Relaxed surfaces of MnLiAl2 (P4/mmm)

Miller indices refer to the conventional cell with roughly a = 3.0 Å, c = 6.2 Å. A slab's termination, or an adsorbate's site, needn't be the most stable one. Unless it was free, the lattice is the bulk crystal's, which may come from another functional.

A (001) slab (4 Al, 2 Li and 2 Mn atoms), relaxed in r2SCAN with the first 4 atoms held:
8
Lattice="2.9177 0 0 0 2.9177 0 0 0 26.1001" pbc="T T F"
Al 1.459 1.459 10.356
Li 0 0 12.152
Al 1.459 1.459 13.948
Mn 0 0 15.556
Al 1.459 1.459 7.191
Mn 0 0 8.757
Al 1.459 1.459 17.254
Li 0 0 19.118

A (001) slab (16 Al, 8 Li and 8 Mn atoms), relaxed in r2SCAN:
32
Lattice="2.9177 0 0 0 11.6707 0 0 0 27.8963" pbc="T T F"
Li 0 0.023 6.979
Li 0 8.73 6.979
Al 1.459 10.212 8.793
Al 1.459 1.464 8.861
Al 1.459 7.289 8.861
Al 1.459 4.377 9.086
Mn 0 2.829 10.546
Mn 0 5.924 10.546
Mn 0 8.785 10.525
Mn 0 11.639 10.525
Al 1.459 4.377 12.067
Al 1.459 1.409 12.19
Al 1.459 7.344 12.19
Al 1.459 10.212 12.164
Li 0 2.948 13.899
Li 0 5.805 13.899
Li 0 8.784 13.998
Li 0 11.64 13.998
Al 1.459 1.509 15.707
Al 1.459 4.377 15.733
Al 1.459 7.244 15.707
Al 1.459 10.212 15.83
Mn 0 0.09 17.351
Mn 0 2.95 17.371
Mn 0 5.803 17.371
Mn 0 8.663 17.351
Al 1.459 10.212 18.811
Al 1.459 1.454 19.035
Al 1.459 7.299 19.035
Al 1.459 4.377 19.103
Li 0 2.895 20.916
Li 0 5.858 20.916
